Relaxed structures: Imm2 Cu2GeTe3(121) on I4/mcm W5Si3(101)

1 cell of Cu2GeTe3(121) on 1 of W5Si3(101), with [10-1] along [1-1-1]; the film is strained by +1.4% and −2.4% in the plane and +0.3% along its normal. The learned potential PET-MAD placed the film on the substrate, for up to three pairs of terminations. DFT then relaxed up to 6 Å on each side of the interface, with the rest of the substrate held and the rest of the film rigid, and the same atoms of each slab alone.

The interface (8 Cu, 4 Ge, 18 Si, 12 Te and 30 W atoms), relaxed in r2SCAN+rVV10:
72
Lattice="7.2181 0 0 0.8402 7.169 0 0 0 38.4" pbc="T T F"
Si 3.078 0.499 7.052
Si 4.639 4.054 7.242
W 0.588 0.555 7.362
W 5.978 6.251 7.464
Si 0.989 5.045 7.633
W 2.308 2.836 7.694
W 5.044 1.658 8.197
W 3.222 5.75 8.68
Si 7.35 2.299 9.13
W 6.102 4.467 9.448
W 7.861 6.914 9.518
Si 3.804 3.4 9.553
W 2.43 1.165 9.701
Si 5.218 6.803 9.899
W 1.445 4.147 10.284
W 5.262 1.792 10.938
Si 2.323 6.306 11.358
W 4.307 4.805 11.602
Si 2.943 2.622 11.73
W 6.973 6.207 11.72
W 0.613 1.514 11.805
Si 6.55 3.673 12.076
W 3.464 0.211 12.48
W 1.577 4.274 13.142
Si 5.71 0.812 13.546
W 4.428 2.969 13.79
Si 2.1 1.869 13.906
W 6.13 5.453 13.906
W 1.588 6.857 14.011
Si 3.581 5.343 14.266
W 6.99 2.682 14.62
W 3.625 0.332 15.36
Si 0.602 4.843 15.75
W 2.625 3.358 15.928
Si 1.25 1.129 16.068
W 6.153 0.063 16.192
W 5.277 4.694 16.175
Si 4.859 2.218 16.506
W 2.63 5.883 16.782
W 7.164 2.811 17.485
W 2.802 1.491 18.018
Si 4.899 6.459 17.997
Si 0.506 0.472 18.338
W 7.217 5.447 18.377
W 4.44 4.007 18.505
Si 1.966 3.85 18.56
W 5.406 1.268 18.872
W 2.82 5.998 19.59
Ge 6.52 3.355 20.06
Te 3.11 1.109 20.697
Te 7.46 6.862 20.799
Cu 4.646 4.367 21.139
Cu 0.914 2.84 22.082
Te 2.45 4.883 22.146
Ge 4.766 0.752 23.231
Te 5.841 3.24 23.172
Te 2.177 1.404 24.088
Cu 2.082 6.211 24.315
Te 6.938 6.652 25.186
Cu 5.706 4.46 25.438
Te 3.325 4.939 26.143
Ge 2.254 2.609 26.435
Te 6.901 2.967 27.104
Cu 5.972 0.658 27.42
Te 3.549 1.117 28.157
Cu 3.116 5.99 28.507
Te 7.881 6.493 29.259
Ge 6.843 4.135 29.545
Cu 1.685 0.869 29.919
Cu 3.017 2.868 29.962
Te 4.471 4.808 30.375
Te 0.88 2.787 31.36

The strained slab of Imm2 Cu2GeTe3(121) alone (8 Cu, 4 Ge and 12 Te atoms), relaxed in r2SCAN+rVV10:
24
Lattice="7.2181 0 0 0.8402 7.169 0 0 0 25.6" pbc="T T F"
Te 1.833 1.062 7.235
Te 5.636 7.039 8.091
Ge 1.12 6.795 8.639
Cu 4.786 4.9 8.986
Te 2.329 4.578 9.166
Cu 1.052 2.316 9.297
Te 6.068 3.173 10.223
Ge 4.807 0.932 10.54
Cu 2 6.054 11.244
Te 2.279 1.211 11.251
Te 6.923 6.616 12.26
Cu 5.708 4.403 12.452
Te 3.35 4.949 13.234
Ge 2.279 2.619 13.526
Te 6.925 2.977 14.194
Cu 5.997 0.668 14.511
Te 3.574 1.126 15.248
Cu 3.141 6 15.598
Te 7.906 6.502 16.35
Ge 6.868 4.145 16.636
Cu 1.71 0.878 17.01
Cu 3.041 2.878 17.053
Te 4.495 4.818 17.466
Te 0.905 2.797 18.451

The interface (8 Cu, 4 Ge, 18 Si, 12 Te and 30 W atoms), relaxed in r2SCAN+rVV10:
72
Lattice="7.2181 0 0 0.8402 7.169 0 0 0 38.4" pbc="T T F"
W 6.858 3.23 7.047
Si 3.027 0.553 7.242
Si 4.474 4.111 7.219
W 0.497 0.773 7.387
W 5.949 6.189 7.545
Si 1.091 5.264 7.567
W 2.231 2.974 7.818
W 5.058 1.725 8.238
W 3.244 5.76 8.82
Si 7.347 2.296 9.419
W 6.099 4.461 9.505
W 7.815 6.931 9.571
Si 3.798 3.392 9.679
W 2.405 1.169 9.815
Si 5.229 6.816 10.019
W 1.455 4.172 10.431
W 5.268 1.801 11.058
Si 2.328 6.331 11.43
W 4.314 4.814 11.711
Si 2.945 2.627 11.846
W 6.986 6.2 11.813
W 0.613 1.516 11.941
Si 6.55 3.673 12.185
W 3.464 0.211 12.589
W 1.577 4.274 13.252
Si 5.71 0.812 13.656
W 4.463 2.98 13.888
Si 2.116 1.874 14.012
W 6.145 5.45 14.068
W 1.599 6.845 14.112
Si 3.584 5.353 14.391
W 6.994 2.698 14.703
W 3.661 0.377 15.444
Si 0.636 4.826 15.92
W 2.663 3.33 16.043
Si 1.219 1.137 16.163
W 6.139 0.09 16.326
W 5.253 4.671 16.293
Si 4.811 2.182 16.778
W 2.658 6.001 16.911
W 7.132 2.733 17.557
Si 4.888 6.583 17.94
W 2.67 1.537 18.117
W 7.153 5.459 18.418
Si 1.953 4.068 18.471
Si 0.526 0.385 18.665
W 4.435 4.016 18.681
W 5.282 1.16 19.255
Ge 6.577 3.439 19.981
Te 3.251 2.417 20.609
Te 5.223 5.969 20.729
Cu 7.763 6.712 20.803
Te 6.619 1.855 22.05
Cu 1.628 2.991 22.558
Te 1.378 5.46 22.955
Ge 3.858 6.309 23.23
Te 2.983 1.646 24.181
Cu 5.398 2.515 24.242
Te 5.123 4.899 25.065
Cu 7.495 5.831 25.279
Te 6.399 1.074 26.088
Ge 1.62 1.867 26.38
Te 1.564 4.462 27.049
Cu 3.965 5.116 27.365
Te 2.952 0.407 28.102
Cu 5.38 1.404 28.452
Te 5.166 3.899 29.204
Ge 7.629 4.655 29.49
Cu 1.275 1.139 29.907
Cu 3.415 2.229 29.864
Te 7.236 7.09 30.32
Te 1.603 3.252 31.305

The interface (8 Cu, 4 Ge, 18 Si, 12 Te and 30 W atoms), relaxed in r2SCAN+rVV10:
72
Lattice="7.2181 0 0 0.8402 7.169 0 0 0 38.4" pbc="T T F"
W 3.081 5.732 6.789
Si 3.139 0.839 7.263
W 6.935 3.111 7.307
Si 4.581 3.942 7.561
W 0.652 0.61 7.702
W 5.751 6.215 7.818
Si 0.871 5.255 7.982
W 2.203 3.08 8.089
W 5.118 1.664 8.606
W 3.202 5.76 9.253
Si 7.371 2.312 9.691
W 6.076 4.485 9.828
W 7.827 6.947 9.931
Si 3.785 3.366 9.997
W 2.396 1.173 10.141
Si 5.232 6.829 10.355
W 1.445 4.167 10.773
W 5.266 1.805 11.418
Si 2.301 6.323 11.828
W 4.305 4.8 12.051
Si 2.941 2.616 12.167
W 6.97 6.201 12.167
W 0.613 1.516 12.283
Si 6.55 3.673 12.527
W 3.464 0.211 12.931
W 1.577 4.274 13.593
Si 5.71 0.817 14.003
Si 2.107 1.871 14.346
W 4.44 2.984 14.258
W 6.114 5.459 14.414
W 1.589 6.841 14.448
Si 3.568 5.355 14.75
W 6.998 2.705 15.055
W 3.63 0.377 15.805
Si 0.608 4.829 16.245
W 2.627 3.348 16.382
Si 1.203 1.128 16.489
W 6.159 0.053 16.68
W 5.229 4.693 16.661
Si 4.862 2.198 17.067
W 2.622 5.967 17.247
W 7.216 2.782 17.93
Si 4.874 6.644 18.311
W 2.643 1.56 18.416
W 7.048 5.482 18.752
Si 1.924 4.108 18.917
Si 0.425 0.403 18.963
W 4.356 3.828 18.961
Ge 6.329 2.729 20.291
Te 3.67 1.762 20.863
Te 5.556 5.246 21.122
Cu 0.776 6.545 21.074
Te 7.143 1.618 22.458
Cu 2.161 2.781 22.687
Te 1.825 5.227 23.195
Ge 4.283 6.118 23.597
Te 3.429 1.507 24.47
Cu 5.857 2.301 24.572
Te 5.604 4.69 25.391
Cu 0.767 5.631 25.541
Te 6.872 0.868 26.402
Ge 2.093 1.661 26.694
Te 2.037 4.256 27.363
Cu 4.438 4.909 27.679
Te 3.425 0.2 28.416
Cu 5.853 1.198 28.766
Te 5.639 3.693 29.518
Ge 0.883 4.449 29.805
Cu 1.747 0.933 30.221
Cu 3.888 2.023 30.178
Te 7.709 6.884 30.634
Te 2.076 3.046 31.619
